Relaxed structures: P6/mmm LaZn5(11-21) on Fm-3m CaO(100)

1 cell of LaZn5(11-21) on 4 of CaO(100), with [2-1-1-3] along [011]; the film is strained by +2.3% and −3.8% in the plane and +0.5% along its normal. The learned potential PET-MAD placed the film on the substrate, for up to three pairs of terminations. DFT then relaxed up to 6 Å on each side of the interface, with the rest of the substrate held and the rest of the film rigid, and the same atoms of each slab alone.

The interface (32 Ca, 6 La, 32 O and 30 Zn atoms), relaxed in r2SCAN+rVV10:
100
Lattice="6.7783 0 0 0 6.7783 0 0 0 44.8" pbc="T T F"
Ca 1.696 1.692 6.847
Ca 5.085 1.692 6.847
Ca 1.696 5.081 6.847
Ca 5.085 5.081 6.847
O -0.001 3.386 6.878
O 3.389 3.386 6.878
O -0.001 6.775 6.878
O 3.389 6.775 6.878
O 1.694 1.694 9.223
O 5.083 1.694 9.223
Ca 0.001 3.388 9.213
Ca 3.39 3.388 9.213
O 1.694 5.084 9.223
O 5.083 5.084 9.223
Ca 0.001 6.777 9.213
Ca 3.39 6.777 9.213
O 0 0 11.604
O 3.389 0 11.604
Ca 1.695 1.695 11.604
Ca 5.084 1.695 11.604
O 0 3.389 11.604
O 3.389 3.389 11.604
Ca 1.695 5.084 11.604
Ca 5.084 5.084 11.604
Ca 0 0 14.001
Ca 3.389 0 14.001
O 1.695 1.695 14.001
O 5.084 1.695 14.001
Ca 0 3.389 14.001
Ca 3.389 3.389 14.001
O 1.695 5.084 14.001
O 5.084 5.084 14.001
O 0 0 16.398
O 3.389 0 16.398
Ca 1.695 1.695 16.398
Ca 5.084 1.695 16.398
O 0 3.389 16.398
O 3.389 3.389 16.398
Ca 1.695 5.084 16.398
Ca 5.084 5.084 16.398
Ca 0 0 18.794
Ca 3.389 0 18.794
O 1.695 1.695 18.794
O 5.084 1.695 18.794
Ca 0 3.389 18.794
Ca 3.389 3.389 18.794
O 1.695 5.084 18.794
O 5.084 5.084 18.794
Ca 1.715 1.673 21.175
Ca 5.066 1.678 21.19
O 0.009 3.399 21.166
O 3.379 3.397 21.193
Ca 1.712 5.102 21.164
Ca 5.062 5.105 21.175
O 0.007 6.769 21.193
O 3.383 6.772 21.191
O 1.702 1.675 23.403
Ca 0 3.39 23.444
O 5.063 5.092 23.403
Ca 6.769 0.014 23.608
O 5.123 1.736 23.642
Ca 3.402 3.381 23.608
Ca 3.407 0.019 23.817
O 1.643 5.033 23.928
Zn 5.513 2.126 25.711
La 1.29 4.683 26.351
Zn 1.113 1.331 26.545
Zn 4.717 4.506 26.545
Zn 3.293 2.431 26.709
Zn 5.817 6.685 26.71
Zn 3.41 0.024 27.514
Zn 3.311 4.463 28.787
Zn 1.07 6.704 28.787
Zn 2.141 2.215 28.91
La 5.586 2.201 28.914
Zn 5.601 5.534 28.911
Zn 1.028 4.42 29.982
Zn 0.954 2.064 31.138
Zn 3.204 3.202 31.139
Zn 5.454 4.348 31.142
La 3.199 6.592 31.139
Zn 6.587 6.596 31.139
Zn 5.394 2.009 32.281
Zn 0.807 0.809 33.391
Zn 3.053 1.964 33.397
La 0.79 4.184 33.378
Zn 4.195 4.2 33.392
Zn 5.349 6.447 33.4
Zn 3.017 6.412 34.524
Zn 2.897 4.09 35.631
Zn 0.694 6.295 35.633
Zn 1.814 1.769 35.666
La 5.217 1.836 35.655
Zn 5.152 5.206 35.667
Zn 0.618 4.016 36.909
Zn 2.814 2.772 37.867
Zn 6.149 6.211 37.869
La 2.864 6.253 37.912
Zn 0.48 1.701 38.029
Zn 5.084 3.867 38.036

The strained slab of P6/mmm LaZn5(11-21) alone (6 La and 30 Zn atoms), relaxed in r2SCAN+rVV10:
36
Lattice="6.7783 0 0 0 6.7783 0 0 0 25.6" pbc="T T F"
Zn 5.849 2.473 6.744
Zn 5.668 0.037 7.327
Zn 3.414 2.291 7.327
Zn 1.16 1.293 7.42
Zn 4.669 4.562 7.419
La 1.257 4.659 7.374
Zn 3.39 0.012 8.49
Zn 2.159 2.237 9.697
Zn 3.344 4.453 9.665
Zn 5.616 5.556 9.697
Zn 1.054 6.743 9.666
La 5.553 2.174 9.785
Zn 1.016 4.414 10.8
Zn 0.952 2.067 11.973
Zn 3.202 3.205 11.974
Zn 5.452 4.351 11.976
La 3.198 6.595 11.974
Zn 6.585 6.599 11.974
Zn 5.392 2.012 13.115
Zn 0.805 0.812 14.226
Zn 3.051 1.967 14.232
La 0.788 4.187 14.213
Zn 4.194 4.203 14.227
Zn 5.347 6.45 14.234
Zn 3.015 6.415 15.359
Zn 1.812 1.772 16.5
La 5.216 1.839 16.489
Zn 2.896 4.093 16.466
Zn 5.151 5.208 16.502
Zn 0.693 6.298 16.468
Zn 0.616 4.019 17.744
Zn 2.813 2.775 18.702
Zn 6.147 6.214 18.703
La 2.863 6.256 18.747
Zn 0.479 1.704 18.864
Zn 5.082 3.87 18.871

The interface (32 Ca, 6 La, 32 O and 30 Zn atoms), relaxed in r2SCAN+rVV10:
100
Lattice="6.7783 0 0 0 6.7783 0 0 0 44.8" pbc="T T F"
Ca 1.696 1.692 6.652
Ca 5.085 1.692 6.652
O -0.001 3.386 6.683
O 3.389 3.386 6.683
Ca 1.696 5.081 6.652
Ca 5.085 5.081 6.652
O -0.001 6.775 6.683
O 3.389 6.775 6.683
O 1.694 1.694 9.028
O 5.083 1.694 9.028
Ca 0.001 3.388 9.018
Ca 3.39 3.388 9.018
O 1.694 5.084 9.028
O 5.083 5.084 9.028
Ca 0.001 6.777 9.018
Ca 3.39 6.777 9.018
O 0 0 11.41
O 3.389 0 11.41
Ca 1.695 1.695 11.41
Ca 5.084 1.695 11.41
O 0 3.389 11.41
O 3.389 3.389 11.41
Ca 1.695 5.084 11.41
Ca 5.084 5.084 11.41
Ca 0 0 13.807
Ca 3.389 0 13.807
O 1.695 1.695 13.807
O 5.084 1.695 13.807
Ca 0 3.389 13.807
Ca 3.389 3.389 13.807
O 1.695 5.084 13.807
O 5.084 5.084 13.807
O 0 0 16.203
O 3.389 0 16.203
Ca 1.695 1.695 16.203
Ca 5.084 1.695 16.203
O 0 3.389 16.203
O 3.389 3.389 16.203
Ca 1.695 5.084 16.203
Ca 5.084 5.084 16.203
Ca 0 0 18.6
Ca 3.389 0 18.6
O 1.695 1.695 18.6
O 5.084 1.695 18.6
Ca 0 3.389 18.6
Ca 3.389 3.389 18.6
O 1.695 5.084 18.6
O 5.084 5.084 18.6
O 3.404 0.014 21.012
O 6.756 0.017 20.984
Ca 1.692 1.693 20.985
Ca 5.082 1.692 20.978
O 3.406 3.368 20.984
O 6.759 3.371 21.006
Ca 1.693 5.082 20.951
Ca 5.082 5.081 20.986
O 1.692 5.082 23.207
O 1.686 1.694 23.263
Ca 3.35 3.417 23.346
O 5.083 5.076 23.267
Ca 0.028 6.741 23.346
Ca 0.076 3.465 23.436
Ca 3.304 6.695 23.442
O 5.076 1.687 23.728
Zn 1.75 1.782 26.039
Zn 5.17 5.139 26.027
La 5.079 1.692 26.064
Zn 2.86 4.108 26.27
Zn 0.715 6.251 26.27
Zn 0.502 3.894 27.106
Zn 0.484 1.635 28.398
Zn 5.019 3.879 28.395
Zn 2.774 2.74 28.464
La 2.772 6.167 28.517
Zn 6.125 6.167 28.464
Zn 4.946 1.562 29.587
Zn 0.375 0.384 30.724
Zn 2.602 1.543 30.739
La 0.371 3.766 30.707
Zn 3.768 3.77 30.723
Zn 4.926 5.997 30.74
Zn 2.554 5.948 31.858
Zn 1.357 1.367 32.999
La 4.748 1.363 32.999
Zn 2.503 3.613 32.999
Zn 4.753 4.751 32.999
Zn 0.224 5.897 33.002
Zn 0.167 3.561 34.144
La 2.403 5.798 35.163
Zn 0.095 1.23 35.281
Zn 2.325 2.392 35.261
Zn 4.615 3.491 35.278
Zn 5.777 5.72 35.265
Zn 4.547 1.169 36.453
Zn 3.283 3.405 37.524
Zn 0.001 6.687 37.535
Zn 2.237 1.171 37.597
La 6.735 3.356 37.574
Zn 4.548 5.643 37.604
Zn 2.102 5.503 38.241

The strained slab of P6/mmm LaZn5(11-21) alone (6 La and 30 Zn atoms), relaxed in r2SCAN+rVV10:
36
Lattice="6.7783 0 0 0 6.7783 0 0 0 25.6" pbc="T T F"
Zn 2.824 4.09 6.692
Zn 0.693 6.221 6.691
La 5.099 1.716 6.82
Zn 1.745 1.754 6.854
Zn 5.135 5.142 6.853
Zn 0.538 3.935 7.839
Zn 0.474 1.645 9.096
Zn 2.779 2.743 9.07
Zn 5.026 3.872 9.096
La 2.732 6.13 9.105
Zn 6.125 6.176 9.07
Zn 4.928 1.546 10.217
Zn 0.362 0.369 11.354
Zn 2.592 1.524 11.361
La 0.377 3.774 11.381
Zn 3.752 3.759 11.354
Zn 4.905 5.989 11.36
Zn 2.55 5.945 12.488
Zn 1.353 1.364 13.629
La 4.744 1.36 13.629
Zn 2.498 3.61 13.628
Zn 4.748 4.748 13.629
Zn 0.22 5.894 13.632
Zn 0.162 3.558 14.774
La 2.398 5.794 15.793
Zn 0.091 1.227 15.91
Zn 2.32 2.389 15.891
Zn 4.611 3.487 15.907
Zn 5.772 5.716 15.895
Zn 4.543 1.166 17.083
Zn 2.232 1.167 18.227
Zn 3.278 3.402 18.154
La 6.731 3.352 18.204
Zn 4.544 5.64 18.233
Zn 6.775 6.684 18.165
Zn 2.098 5.5 18.871
